Relaxed structures: amorphous SiO2/HfO2 with an oxide layer of 50% Ba and 50% Ho

Each slab has the added oxide between SiO2 below and HfO2 above. Learned potentials melted, quenched and relaxed it. DFT then relaxed only its middle, for up to 12 steps.

A slab (Ba4Hf24Ho4O106Si24), relaxed in r2SCAN:
162
Lattice="10.5 0 0 0 10.5 0 0 0 31" pbc="T T F"
O 4.485 0.013 5.48
O 4.401 7.62 5.542
O 4.502 2.638 6.026
O 2.312 8.982 6.12
Si 3.951 9.093 6.079
O 3.802 5.15 6.222
Si 5.057 1.201 6.477
O 6.688 1.162 6.642
Si 4.222 6.594 6.823
O 2.048 3.235 6.854
Si 3.596 3.694 6.87
O 0.42 6.954 7.257
Si 1.615 8.083 7.329
O 8.996 0.065 7.529
O 10.227 4.294 7.479
O 4.698 9.013 7.542
O 5.656 6.439 7.565
O 2.917 7.122 7.738
O 8.428 6.353 7.755
Si 7.608 0.792 7.958
O 4.47 0.941 7.994
Si 0.862 3.185 7.954
Si 9.959 5.845 7.996
O 0.477 1.61 8.137
O 0.916 9.347 8.13
Si 10.395 0.1 8.391
O 4.059 3.789 8.418
Si 6.963 6.134 8.457
O 6.933 4.547 8.748
Si 5.059 10.08 8.69
O 8.03 2.126 8.829
O 6.671 10.283 8.857
O 1.39 3.783 9.381
Si 7.146 3.213 9.605
O 10.18 5.782 9.606
O 5.755 2.472 9.926
Si 4.28 3.213 9.925
O 6.875 6.954 9.885
O 10.142 0.011 10.001
O 4.234 9.7 9.985
Si 0.783 4.883 10.398
O 3.196 2.241 10.581
O 8.66 8.622 10.818
O 4.559 4.469 10.95
O 7.961 3.468 10.97
O 1.84 5.915 11.024
O 0.898 8.384 10.963
Si 7.297 7.862 11.167
Si 10.082 9.373 11.182
Si 4.432 9.176 11.499
O 0.074 3.99 11.558
O 6.063 8.897 11.569
Si 1.914 7.382 11.733
O 3.536 7.818 11.665
Si 9.097 3.629 12.08
O 3.994 10.368 12.482
Ho 2.993 1.746 12.572
Si 4.716 4.228 12.565
O 7.557 7.136 12.6
O 10.069 9.913 12.671
O 4.952 2.651 12.911
O 9.133 2.26 12.962
O 8.633 4.831 13.01
O 5.968 5.184 13.025
Ba 6.801 0.702 13.197
O 3.343 4.66 13.309
O 1.688 7.346 13.318
Si 7.414 5.779 13.457
O 1.12 1.77 13.935
Ho 3.706 6.738 14.228
Si 10.059 2.015 14.332
O 4.891 8.501 14.322
Ba 0.988 9.508 14.698
O 9.944 3.474 15.123
O 7.735 5.896 15.056
O 9.29 0.909 15.24
O 6.791 3.093 15.434
O 4.953 5.435 15.438
Ba 1.849 4.261 15.644
O 3.937 0.107 15.696
Si 5.005 9.367 15.666
O 6.551 9.939 15.757
Si 5.503 4.05 15.992
O 2.376 7.044 15.982
O 4.194 3.086 16.078
Hf 8.419 4.239 16.186
Ho 7.578 1.045 16.886
O 1.707 1.498 16.929
O 4.689 8.414 16.966
Hf 3.667 1.47 17.14
Ba 7.199 7.507 17.17
O 6.399 4.526 17.338
O 9.184 5.342 17.608
O 8.922 2.711 17.655
Hf 3.055 7.408 17.798
O 5.715 1.39 17.893
O 3.95 5.662 18.158
Ho 0.172 1.318 18.418
O 8.73 0.132 18.496
O 0.967 3.635 18.456
O 1.353 9.034 18.636
O 4.091 3.146 18.872
O 3.408 0.543 18.954
O 1.599 6.37 18.985
Hf 9.533 4.045 19.187
Hf 5.541 4.743 19.205
O 8.803 7.685 19.27
Hf 2.541 4.514 19.365
O 3.827 8.246 19.563
O 6.238 9.819 19.629
O 6.2 6.697 19.659
Hf 5.199 1.154 19.835
Hf 0.234 7.699 19.796
O 7.553 4.502 19.895
Hf 2.579 9.714 20.205
O 10.13 2.367 20.381
Hf 8.076 10.263 20.394
O 10.026 5.496 20.553
O 7.074 1.577 20.687
O 4.214 4.984 20.701
Hf 8.004 6.376 20.652
Hf 5.394 8.28 20.787
O 10.026 9.806 20.805
O 1.933 3.78 21.119
O 1.616 8.208 21.236
O 1.934 0.71 21.439
O 4.344 10.152 21.421
O 4.706 2.352 21.479
O 7.416 8.407 21.489
O 9.788 7.444 21.822
Hf 0.828 2.335 22.096
Hf 3.638 4.055 22.43
O 4.607 7.521 22.388
O 7.195 6.022 22.54
Hf 6.356 2.204 22.663
Hf 0.56 5.901 22.682
Hf 0.418 9.327 22.672
O 7.122 0.279 22.813
O 2.577 5.649 22.958
Hf 3.48 0.558 23.193
O 0.17 3.983 23.239
O 0.129 0.815 23.335
Hf 8.343 7.601 23.274
O 2.728 2.486 23.365
O 8.15 2.689 23.531
O 5.362 4.11 23.467
O 2.195 9.613 23.496
O 1.108 7.524 23.744
Hf 3.2 7.682 23.748
O 9.285 9.28 23.892
O 5.197 1.3 24.017
O 9.406 6.023 23.98
O 4.317 9.414 24.448
Hf 6.236 9.866 24.43
Hf 8.918 0.939 24.451
Hf 6.004 5.823 24.49
O 6.802 7.894 24.6
Hf 9.043 4.066 24.665
O 4.25 6.554 24.992
O 7.388 4.824 25.464
O 7.476 0.247 25.621
O 9.641 2.41 25.57

A slab (Ba4Hf24Ho4O106Si24), relaxed in r2SCAN:
162
Lattice="10.5 0 0 0 10.5 0 0 0 30" pbc="T T F"
O 0.985 2.749 5.423
O 1.237 5.369 5.549
O 4.037 5.784 5.62
O 2.121 0.061 5.796
O 10.129 0.573 5.797
O 2.299 7.861 5.774
O 9.185 4.072 6.005
Si 1.067 1.28 6.132
Si 0.334 4.105 6.12
O 6.572 4.59 6.108
Si 2.515 6.272 6.097
O 8.583 8.67 6.102
O 7.373 2.01 6.184
O 6.233 7.219 6.168
Si 5.492 5.781 6.434
Si 7.741 3.559 6.636
O 6.373 9.893 6.641
Si 1.964 9.177 6.671
Si 9.562 9.841 6.71
Si 7.108 8.425 6.801
Si 7.122 0.737 7.2
O 0.416 9.106 7.221
O 8.574 0.166 7.727
O 1.441 1.63 7.701
O 0.587 4.054 7.72
O 2.531 6.176 7.715
O 5.068 5.57 7.995
O 2.905 9.26 7.998
O 7.752 3.458 8.292
O 3.155 3.699 8.265
Si 1.657 3.068 8.437
O 7.347 8.009 8.36
O 6.284 1.317 8.456
Si 3.575 5.255 8.549
Si 6.831 2.58 9.34
Si 3.481 9.157 9.412
O 4.832 8.445 9.635
Si 7.909 8.146 9.918
O 1.355 2.842 9.976
O 5.452 3.186 9.977
O 3.339 5.687 10.107
O 9.307 7.37 10.241
O 7.817 2.209 10.543
O 2.69 9.848 10.515
O 7.999 9.574 10.587
O 6.772 7.278 10.786
Si 5.477 8.136 11.168
Si 1.743 2.393 11.461
Si 4.913 3.22 11.528
O 0.749 8.54 11.567
O 3.388 2.534 11.672
Si 10.092 7.346 11.676
O 1.214 0.865 11.767
Si 3.636 5.803 11.754
O 10.495 5.781 11.786
Si 1.739 9.796 11.876
O 4.837 4.749 11.986
O 4.339 7.288 11.975
O 5.627 9.445 12.036
Si 7.755 2.544 12.147
O 8.645 3.91 12.332
O 6.11 2.625 12.444
O 0.818 3.285 12.443
Si 10.15 4.46 12.695
O 2.529 5.61 12.84
Ho 7.894 9.833 12.8
O 9.228 7.765 13.037
O 8.302 1.391 13.063
O 2.66 9.722 13.142
Ho 4.565 9.003 14.025
O 10.241 4.823 14.239
O 9.859 9.927 14.169
O 0.982 7.651 14.519
Si 10.068 8.363 14.495
O 6.596 9.404 14.473
Ba 1.366 1.21 14.609
Ho 1.679 5.628 14.912
O 3.791 10.286 15.676
O 3.591 7.663 15.77
O 9.339 8.046 15.926
O 2.035 3.68 15.996
Ba 8.189 5.646 16.031
O 5.545 5.283 16.252
Ba 7.74 10.139 16.526
Si 3.181 9.087 16.566
O 0.282 1.626 16.709
O 0.451 5.654 16.801
O 1.618 9.457 16.932
Ba 4.359 3.149 17.25
Hf 0.557 3.681 17.436
Hf 4.906 6.676 17.375
O 6.658 7.859 17.418
O 8.933 3.608 17.502
Ho 0.274 7.62 17.741
O 3.996 8.744 17.937
Hf 0.891 0.523 18.215
O 3.652 5.406 18.445
O 6.526 1.096 18.545
O 1.951 2.328 18.574
O 9.015 6.806 18.787
O 9.523 1.327 18.926
Hf 7.942 2.706 19.021
O 2.054 7.42 19.082
O 10.405 9.461 19.117
O 5.88 6.269 19.169
O 6.098 3.619 19.288
O 0.67 4.617 19.323
Hf 7.244 7.709 19.371
O 2.55 10.498 19.529
Hf 3.374 8.695 19.852
Hf 2.281 5.621 20.11
O 5.346 8.968 20.08
O 7.821 9.486 20.125
Hf 6.107 0.309 20.337
O 8.617 3.872 20.39
Hf 9.481 5.58 20.443
Hf 9.439 0.112 20.511
Hf 2.553 1.949 20.462
O 3.46 3.872 20.519
Hf 5.264 4.908 20.462
O 4.397 1.318 20.936
O 7.77 1.392 20.94
O 3.953 6.688 20.928
O 0.69 1.357 20.981
O 7.76 6.594 21.012
O 0.676 6.534 21.051
O 2.45 0.09 22.611
O 5.959 0.093 22.609
O 9.46 0.092 22.605
O 2.448 5.341 22.613
O 5.957 5.346 22.609
O 9.454 5.346 22.616
O 2.453 2.614 22.811
O 5.955 2.617 22.801
O 9.454 2.62 22.803
O 2.462 7.867 22.808
O 5.962 7.87 22.8
O 9.465 7.867 22.808
Hf 0.701 1.499 23.094
Hf 4.205 1.502 23.096
Hf 7.707 1.502 23.09
Hf 0.711 6.75 23.101
Hf 4.211 6.753 23.095
Hf 7.711 6.753 23.096
Hf 2.453 4.085 24.196
Hf 5.956 4.087 24.19
Hf 9.454 4.086 24.196
Hf 2.463 9.335 24.197
Hf 5.964 9.335 24.191
Hf 9.464 9.338 24.192
O 0.706 0.124 24.566
O 4.208 0.126 24.565
O 7.716 0.126 24.56
O 0.7 2.933 24.623
O 4.207 2.937 24.621
O 7.703 2.936 24.619
O 0.705 5.375 24.573
O 4.204 5.377 24.562
O 7.702 5.378 24.568
O 0.716 8.182 24.628
O 4.218 8.185 24.623
O 7.711 8.186 24.621

A slab (Ba4Hf24Ho4O106Si24), relaxed in r2SCAN:
162
Lattice="10.5 0 0 0 10.5 0 0 0 29" pbc="T T F"
O 5.09 1.649 5.031
O 2.459 2.173 5.047
O 3.092 10.142 5.014
O 7.808 2.2 5.296
O 2.63 7.328 5.321
Si 3.602 1.123 5.516
O 10.441 2.784 5.611
O 6.095 4.151 5.558
Si 6.279 2.517 5.748
O 2.141 4.635 5.704
O 9.418 0.23 5.774
O 0.182 6.115 5.766
Si 1.507 3.139 5.943
Si 3.26 8.761 5.864
Si 9.194 1.832 6.073
Si 1.749 6.162 6.097
O 4.846 8.746 6.088
O 8.343 5.433 6.204
O 9.32 8.074 6.331
Si 6.777 5.261 6.548
O 6.265 6.781 6.503
O 7.219 9.412 6.626
Si 9.443 6.507 6.702
Si 8.832 9.543 6.727
Si 6.088 8.315 6.994
O 3.617 1.126 7.147
O 6.202 2.205 7.347
O 2.619 8.9 7.342
O 1.699 2.822 7.538
O 8.988 1.961 7.697
O 1.749 6.509 7.704
O 6.53 4.688 8.048
Si 3.077 2.262 8.174
O 9.324 9.931 8.226
O 4.138 3.494 8.275
O 9.465 6.393 8.334
Si 5.746 3.326 8.425
Si 2.61 7.685 8.416
O 5.972 8.357 8.626
O 3.969 6.852 8.73
Si 9.211 0.916 8.889
Si 5.39 7.228 9.572
O 7.827 0.774 9.728
O 10.466 1.488 9.719
O 2.616 1.744 9.658
Si 8.41 5.977 9.708
O 2.002 8.28 9.737
O 6.801 6.376 9.761
O 6.116 2.967 9.947
O 8.373 4.362 10.163
Si 1.283 1.878 10.606
O 9.13 6.794 10.903
Si 7.229 3.504 10.991
O 5.058 7.827 11.034
Ho 0.594 7.704 11.07
O 1.231 3.38 11.248
Si 7.797 0.472 11.309
O 9.254 10.37 11.638
O 1.255 0.798 11.819
O 6.758 9.82 11.812
O 7.693 2.098 11.852
O 6.507 4.478 12.051
O 0.989 5.974 12.248
Si 5.931 8.425 12.295
Si 0.895 4.354 12.537
Si 0.07 10.482 12.621
O 6.923 7.092 12.713
O 0.544 8.948 12.776
O 9.812 4.218 12.925
Si 6.38 5.579 13.282
Ho 9.187 6.351 13.253
O 5.038 8.796 13.531
O 1.788 4.051 13.85
O 10.04 0.822 13.885
O 4.976 5.628 13.975
Ho 8.634 2.72 14.136
O 7.629 5.098 14.241
Ba 3.008 7.487 14.668
O 9.028 7.572 14.946
O 6.858 2.105 15.008
Ba 4.851 3.575 15.55
Ba 6.03 10.218 15.47
O 10.146 2.836 15.683
O 0.357 6.095 15.743
Hf 1.197 4.12 15.793
O 0.799 8.89 15.757
Si 10.278 7.66 15.978
Ho 10.394 0.446 16.062
O 8.519 9.897 16.2
O 2.486 2.574 16.269
O 2.917 5.351 16.384
O 3.757 9.194 16.522
Ba 7.979 5.763 17.003
O 9.712 7.792 17.549
O 1.361 0.48 17.915
O 6.435 3.737 17.906
O 6.817 7.933 17.899
O 1.216 4.113 18.017
O 6.754 0.514 18.108
O 9.338 0.843 18.059
O 9.102 3.83 18.077
Hf 8.21 9.402 18.065
Hf 2.47 2.297 18.235
O 1.912 7.556 18.23
Hf 2.827 9.439 18.155
Hf 2.705 5.646 18.324
Hf 7.969 2.313 18.548
O 3.886 0.922 18.589
O 3.695 3.76 18.912
O 4.565 6.125 18.892
O 4.384 9.066 19.428
Hf 0.25 7.57 19.539
Hf 5.49 0.366 19.646
Hf 10.37 4.162 19.621
Hf 5.526 4.254 19.566
O 9.563 5.982 19.593
Hf 5.8 7.585 19.578
O 9.525 9.271 19.642
Hf 0.103 0.561 19.673
O 1.398 2.27 20.005
O 6.451 2.318 20.069
O 9.274 2.318 20.102
O 1.545 5.762 20.084
O 6.744 5.809 20.114
O 1.514 9.432 20.079
O 6.843 9.35 20.127
O 0.31 0.584 21.735
O 5.56 0.578 21.747
O 0.305 4.079 21.736
O 5.555 4.073 21.749
O 0.307 7.581 21.737
O 5.557 7.569 21.749
O 2.839 0.578 21.931
O 8.088 0.576 21.941
O 2.835 4.082 21.933
O 8.082 4.073 21.949
O 2.837 7.581 21.933
O 8.085 7.575 21.944
Hf 1.722 2.329 22.215
Hf 6.971 2.324 22.236
Hf 1.721 5.83 22.217
Hf 6.971 5.824 22.235
Hf 1.722 9.33 22.217
Hf 6.974 9.325 22.231
Hf 4.305 0.577 23.328
Hf 9.563 0.577 23.326
Hf 4.304 4.078 23.329
Hf 9.563 4.074 23.328
Hf 4.304 7.577 23.329
Hf 9.561 7.576 23.327
O 0.358 2.33 23.693
O 3.159 2.329 23.744
O 5.601 2.324 23.708
O 0.357 5.828 23.694
O 3.158 5.831 23.749
O 5.602 5.822 23.708
O 0.356 9.332 23.692
O 5.6 9.326 23.698
O 8.415 2.323 23.761
O 8.417 5.828 23.757
O 3.158 9.328 23.752
O 8.415 9.328 23.757

A slab (Ba4Hf24Ho4O106Si24), relaxed in r2SCAN:
162
Lattice="10.5 0 0 0 10.5 0 0 0 29" pbc="T T F"
O 4.387 8.602 5.013
O 2.157 7.042 5.154
O 7.006 9.18 5.179
O 1.742 9.541 5.232
O 4.971 0.527 5.424
O 9.665 8.575 5.441
Si 2.89 8.423 5.589
Si 5.517 9.542 5.73
O 10.315 5.756 5.833
O 5.868 2.868 5.868
O 2.182 4.626 5.893
O 7.888 6.806 5.937
O 10.125 0.453 5.961
O 8.047 4.34 6.038
Si 8.16 8.385 6.012
Si 1.388 6 6.131
Si 0.329 9.527 6.051
O 3.144 2.26 6.176
Si 4.702 1.822 6.335
O 0.4 2.81 6.352
Si 8.85 5.644 6.502
Si 1.938 3.24 6.656
Si 7.188 3.207 6.76
Si 9.874 1.693 6.933
O 8.286 2.009 6.915
O 3.113 8.473 7.206
O 5.635 9.435 7.344
O 8.072 8.752 7.607
O 0.643 9.047 7.589
O 1.496 6.551 7.662
O 4.987 1.571 7.927
O 8.966 5.626 8.125
Si 1.843 8.073 8.13
O 1.97 3.516 8.241
O 6.578 3.609 8.23
O 10.328 1.296 8.418
Si 6.776 9.222 8.47
Si 5.473 2.711 8.978
O 7.005 0.065 9.309
O 4.201 3.583 9.403
O 6.398 8.027 9.508
Si 2.675 3.13 9.598
Si 9.155 5.345 9.722
O 1.821 8.159 9.69
Si 0.549 1.28 9.909
O 2.199 1.603 9.869
O 0.223 5.587 10.242
O 5.927 2.145 10.392
O 8.546 4.016 10.395
O 8.465 6.615 10.45
Ho 10.374 8.45 10.589
O 0.295 10.43 10.655
Si 6.775 0.79 10.754
O 0.004 2.516 10.824
Si 7.281 7.72 10.837
O 2.304 3.996 10.903
O 8.215 1.391 11.207
O 8.26 8.923 11.223
Si 1.377 5.217 11.333
Si 9.02 2.789 11.458
O 2.438 6.428 11.69
O 5.95 0.123 11.927
O 6.419 7.133 12.054
O 0.44 7.945 12.601
O 0.701 4.849 12.765
Si 1.931 7.508 12.885
Ba 4.076 1.91 12.962
O 8.892 3.184 12.981
Ho 4.65 6.635 13.12
O 3.186 8.477 13.115
Ba 8.359 5.724 13.573
Ba 7.852 9.931 13.551
O 5.362 4.703 13.725
O 2.16 6.452 14.168
Si 1.362 5.016 14.266
O 2.824 0.466 14.484
O 2.29 3.755 14.662
Hf 3.893 9.483 14.924
O 5.538 0.092 14.993
O 4.937 7.593 14.961
O 8.191 7.848 15.145
Si 5.781 4.184 15.215
O 0.006 5.263 15.167
O 4.987 2.75 15.477
O 7.328 4.29 15.478
O 9.223 10.426 15.702
Ba 9.128 2.478 15.956
O 4.845 5.051 16.328
Hf 3.311 3.72 16.493
Hf 8.729 8.882 16.648
O 1.997 5.35 16.688
Si 0.412 5.576 16.762
Hf 5.4 0.813 16.885
O 4.076 9.431 16.997
Ho 5.054 7.161 17.069
O 10.325 7.003 17.302
O 6.972 9.816 17.332
O 3.592 1.843 17.441
O 10.193 4.346 17.52
O 6.787 2.123 17.577
O 6.914 7.427 18.227
O 3.333 7.17 18.449
O 9.971 9.283 18.434
O 3.191 4.041 18.521
O 10.152 1.978 18.648
O 5.315 0.384 19.085
Ho 3.294 9.232 19.224
Hf 6.817 9.399 19.322
Hf 3.177 2.166 19.412
Hf 10.281 7.328 19.364
O 1.948 0.507 19.457
Hf 6.84 2.022 19.518
Hf 10.206 3.951 19.473
Hf 10.351 0.327 19.598
O 5.229 5.59 19.562
O 1.049 5.702 19.555
O 8.892 5.693 19.57
Hf 3.164 5.651 19.658
O 8.11 0.445 19.767
Hf 7.004 6.32 19.902
O 5.004 2.767 20.135
O 8.359 3.198 20.121
O 1.397 8.339 20.117
O 5.212 8.374 20.111
O 1.515 3.106 20.164
O 8.357 8.134 20.163
O 3.248 4.516 21.721
O 6.75 4.512 21.72
O 10.248 4.515 21.719
O 3.255 9.761 21.716
O 6.75 9.764 21.718
O 10.256 9.766 21.715
O 3.251 1.987 21.906
O 6.747 1.987 21.911
O 10.249 1.99 21.913
O 3.249 7.236 21.917
O 6.753 7.234 21.908
O 10.245 7.238 21.914
Hf 1.5 3.105 22.199
Hf 4.998 3.107 22.201
Hf 8.497 3.105 22.201
Hf 1.498 8.352 22.199
Hf 5.002 8.353 22.2
Hf 8.499 8.354 22.199
Hf 3.252 0.517 23.298
Hf 6.748 0.519 23.302
Hf 10.251 0.517 23.299
Hf 3.246 5.766 23.306
Hf 6.749 5.768 23.303
Hf 10.244 5.767 23.305
O 1.503 1.663 23.723
O 4.997 1.668 23.729
O 8.497 1.667 23.728
O 1.497 4.471 23.675
O 4.996 4.474 23.676
O 8.497 4.475 23.675
O 1.493 6.913 23.729
O 5.002 6.916 23.727
O 8.495 6.919 23.734
O 1.504 9.721 23.67
O 5.003 9.724 23.672
O 8.503 9.727 23.667

A slab (Ba4Hf24Ho4O106Si24), relaxed in r2SCAN:
162
Lattice="10.5 0 0 0 10.5 0 0 0 29" pbc="T T F"
O 1.002 2.716 5.034
O 2.104 0.169 5.097
O 2.278 7.878 5.056
O 9.487 4.816 5.152
O 1.642 5.239 5.163
O 3.65 2.209 5.3
O 10.461 9.365 5.359
Si 2.14 1.703 5.649
Si 0.465 4.179 5.577
Si 1.547 9.244 5.638
O 4.192 6.049 5.742
O 9.032 7.354 5.742
O 7.857 9.764 5.705
O 6.905 5.936 5.8
Si 2.596 6.413 5.761
O 5.622 3.816 5.899
Si 8.516 5.862 6.013
O 6.033 1.217 6.071
Si 4.952 2.414 6.247
Si 9.152 8.893 6.171
Si 5.515 5.344 6.414
Si 6.982 0.121 6.773
O 0.287 3.91 7.167
O 1.738 9.137 7.242
O 2.01 1.713 7.285
O 2.138 6.531 7.316
O 8.753 5.523 7.577
O 6.092 9.52 7.603
O 8.085 0.843 7.757
O 4.447 2.524 7.798
O 9.304 9.105 7.806
O 5.449 5.414 8.05
Si 2.284 7.912 8.138
O 3.814 0.083 8.165
Si 3.244 1.565 8.327
Si 9.769 4.477 8.267
O 3.886 8.082 8.387
Si 4.805 9.402 8.574
Si 8.975 10.373 8.783
O 8.874 3.342 9.01
O 0.109 5.28 9.359
O 1.41 7.809 9.47
Si 5.317 5.082 9.621
O 10.269 0.336 9.716
O 2.736 2.018 9.781
O 3.869 4.361 9.81
O 7.885 10.062 9.954
O 6.668 4.316 10.141
O 5.194 9.488 10.137
Si 8.068 3.533 10.419
O 5.15 6.404 10.539
Si 2.903 3.378 10.646
Si 0.18 4.971 10.935
O 7.68 2.07 11.004
O 1.48 4.009 11.111
Si 1.343 7.706 11.078
Si 7.792 0.482 11.289
Si 0.158 0.106 11.353
O 9.217 4.31 11.357
O 0.448 6.43 11.61
O 2.87 7.543 11.557
O 0.596 9.042 11.578
Si 5.17 9.605 11.762
Si 4.311 6.864 11.854
O 3.729 3.015 11.988
O 9.171 0.219 12.122
O 1.134 1.096 12.113
O 6.603 10.336 12.17
O 3.959 10.4 12.335
O 5.256 8.081 12.423
O 3.989 5.62 12.839
Si 4.363 4.036 13.195
Ho 2.896 1.313 13.431
O 5.914 3.909 13.359
Ba 8.098 8.34 13.692
O 3.457 3.395 14.382
Ba 9.68 1.56 14.876
O 0.453 3.99 14.984
O 9.906 9.468 14.955
O 1.891 1.199 15.344
O 8.578 6.592 15.473
O 4.603 0.665 15.627
O 2.382 8.967 15.589
O 7.43 1.17 15.769
Ba 6.229 3.495 15.824
O 6.632 8.784 15.765
Hf 10 5.329 16.029
O 0.96 6.718 16.06
Ho 2.006 3.153 16.188
Hf 0.487 8.62 16.283
O 8.613 3.913 16.623
Ba 3.63 6.857 16.616
Hf 6.216 0.012 16.652
Hf 3 10.496 16.665
O 3.769 4.229 17.036
Ho 7.527 7.459 17.163
O 0.343 2.376 17.622
O 4.477 9.326 17.617
O 6.066 5.94 17.743
O 9.499 8.473 17.844
O 1.347 9.746 17.834
O 2.875 1.659 18.02
O 5.68 1.967 18.048
O 10.437 5.176 18.048
Hf 9.268 3.365 18.427
Hf 4.024 3.183 18.618
O 6.994 9.381 18.569
O 8.462 1.559 19.036
O 2.228 6.997 18.997
Ho 1.19 1.713 19.486
O 2.376 3.894 19.5
O 7.619 3.99 19.474
O 7.889 7.054 19.523
Hf 4.969 9.158 19.542
Hf 1.474 8.793 19.648
Hf 8.78 8.857 19.611
Hf 1.097 5.454 19.676
Hf 6.486 5.675 19.671
Hf 6.739 2.067 19.755
O 3.083 9.833 19.864
O 10.424 10.285 20.128
O 10.421 3.646 20.191
O 5.238 3.748 20.161
O 5.143 7.227 20.198
O 5.518 0.402 20.276
O 10.451 7.352 20.252
O 6.522 1.955 21.848
O 6.525 5.462 21.85
O 1.275 1.959 21.86
O 1.278 5.457 21.866
O 1.275 8.952 21.859
O 6.523 8.954 21.854
O 3.995 1.948 22.048
O 9.251 1.958 22.049
O 9.25 8.956 22.047
O 4 5.451 22.056
O 9.252 5.454 22.053
O 3.999 8.948 22.054
Hf 5.113 0.2 22.337
Hf 10.366 0.205 22.339
Hf 5.111 3.7 22.331
Hf 10.369 3.706 22.348
Hf 5.117 7.201 22.342
Hf 10.369 7.205 22.345
Hf 2.531 1.947 23.444
Hf 7.778 1.954 23.433
Hf 2.534 5.448 23.45
Hf 7.779 5.454 23.436
Hf 2.531 8.946 23.445
Hf 7.781 8.955 23.436
O 1.239 0.204 23.811
O 6.487 0.21 23.805
O 1.239 3.699 23.823
O 6.486 3.707 23.799
O 1.239 7.207 23.821
O 6.488 7.206 23.815
O 3.682 0.197 23.869
O 8.928 0.205 23.862
O 3.683 3.694 23.867
O 8.927 3.703 23.869
O 3.682 7.196 23.872
O 8.928 7.207 23.863

A slab (Ba4Hf24Ho4O106Si24), relaxed in r2SCAN:
162
Lattice="10.5 0 0 0 10.5 0 0 0 29" pbc="T T F"
O 3.56 4.599 5.098
O 1.228 3.155 5.301
O 5.62 2.829 5.425
O 6.222 5.467 5.353
O 1.014 5.761 5.451
O 0.452 0.403 5.696
Si 5.069 4.354 5.745
O 6.392 0.08 5.809
Si 2.032 4.522 5.75
O 8.871 6.285 5.766
O 6.923 8.059 5.874
O 0.21 8.219 5.956
Si 7.275 6.494 6.107
Si 0.953 1.858 6.262
Si 10.4 6.647 6.253
Si 6.131 1.59 6.377
Si 10.399 9.663 6.629
Si 7.186 9.444 6.688
O 8.786 9.761 6.799
O 2.431 1.623 6.872
O 7.603 1.926 6.936
O 10.278 2.245 7.316
O 4.848 4.446 7.352
O 2.263 4.556 7.362
O 5.017 1.381 7.53
O 8.531 4.134 7.692
O 7.056 6.276 7.699
Si 8.781 2.547 7.824
O 0.083 6.417 7.863
Si 3.51 1.493 8.064
O 0.661 9.747 8.074
O 6.623 9.384 8.224
Si 3.548 4.322 8.321
Si 7.683 5.137 8.63
O 3.064 0.186 8.873
O 3.448 2.837 8.968
O 2.356 8.093 9.179
O 8.509 1.963 9.319
Si 1.768 9.661 9.263
O 3.607 5.559 9.355
Si 10.266 6.512 9.475
O 8.852 5.739 9.585
O 6.564 4.623 9.674
Si 6.496 9.163 9.813
Si 2.55 6.671 9.934
O 1.177 5.809 10.078
O 4.938 8.839 10.209
O 6.805 0.117 10.406
O 10.186 7.749 10.471
Si 7.622 1.449 10.576
O 1.313 10.281 10.628
O 7.377 8.132 10.687
O 6.413 2.473 11.018
Si 6.843 4.051 11.17
O 8.468 3.954 11.428
O 3.275 7.076 11.371
Si 4.429 8.223 11.609
Ba 2.774 1.401 11.656
O 8.627 1.355 11.864
O 6.123 4.714 12.419
Si 7.281 7.909 12.351
O 0.152 2.781 12.524
Si 9.032 2.837 12.463
O 5.638 7.574 12.455
Ho 10.356 7.211 12.598
O 3.77 9.363 12.561
O 8.169 6.598 12.775
O 1.197 8.906 13.008
O 0.791 5.354 13.129
O 7.774 9.145 13.239
O 2.513 3.332 13.379
Si 1.003 3.809 13.534
Ba 3.815 5.478 13.591
Si 2.591 9.187 13.727
O 8.297 3.069 13.854
Ba 10.047 0.066 14.226
Hf 7.296 5.038 14.204
O 2.569 0.149 14.427
Ba 6.385 1.005 14.684
O 2.843 7.962 14.809
O 10.085 7.95 14.813
O 0.296 3.465 14.994
O 6.479 6.673 15.017
O 6.067 3.824 15.129
O 8.888 5.374 15.491
O 4.959 9.614 15.652
Si 10.256 4.65 15.993
O 1.035 5.677 15.993
Ho 8.205 7.717 15.964
O 4.278 1.896 16.055
O 4.07 5.448 16.099
Hf 1.077 7.732 16.122
O 8.183 9.994 16.209
Hf 3.43 0.147 16.385
Ho 4.741 7.579 16.441
O 1.28 9.742 16.588
Hf 4.815 3.767 16.701
O 10.066 7.407 17.483
O 10.204 4.205 17.552
O 2.596 7.204 17.583
O 6.643 7.263 17.648
O 6.674 1.784 17.668
O 9.812 1.573 17.762
Hf 8.181 0.482 17.924
O 2.494 1.135 17.979
O 3.249 3.791 18.092
Ho 1.683 5.253 18.134
O 3.949 9.283 18.077
Hf 0.765 0.161 18.364
O 5.858 4.406 18.37
O 9.358 9.663 18.882
Hf 6.574 6.136 19.207
Hf 3.063 8.087 19.348
Hf 6.543 2.759 19.43
Hf 9.826 3.094 19.38
Hf 2.768 2.484 19.459
O 8.104 4.149 19.541
Hf 10.046 7.856 19.458
O 1.32 9.147 19.494
O 1.155 3.858 19.685
O 4.714 6.766 19.825
O 8.186 1.546 19.867
O 4.701 1.902 19.902
O 1.239 6.683 19.858
O 8.328 6.85 19.916
O 0.976 1.426 19.956
O 2.946 2.772 21.569
O 6.448 2.775 21.566
O 9.94 2.778 21.57
O 2.962 8.021 21.562
O 6.455 8.024 21.562
O 9.948 8.026 21.569
O 2.951 0.246 21.758
O 6.455 0.249 21.757
O 9.953 0.248 21.761
O 2.954 5.494 21.762
O 6.454 5.496 21.765
O 9.954 5.499 21.772
Hf 4.702 1.363 22.047
Hf 8.202 1.367 22.049
Hf 4.706 6.612 22.049
Hf 1.202 1.361 22.052
Hf 1.206 6.609 22.052
Hf 8.203 6.615 22.054
Hf 2.956 9.274 23.147
Hf 6.455 9.277 23.147
Hf 2.952 4.025 23.155
Hf 6.451 4.026 23.154
Hf 9.95 4.026 23.159
Hf 9.953 9.278 23.152
O 1.196 2.729 23.525
O 4.701 2.732 23.522
O 8.195 2.733 23.527
O 1.211 7.98 23.519
O 4.71 7.982 23.52
O 8.2 7.984 23.526
O 1.206 5.171 23.584
O 4.7 5.175 23.58
O 8.201 5.176 23.584
O 1.204 10.421 23.578
O 4.703 10.425 23.572
O 8.205 10.427 23.575
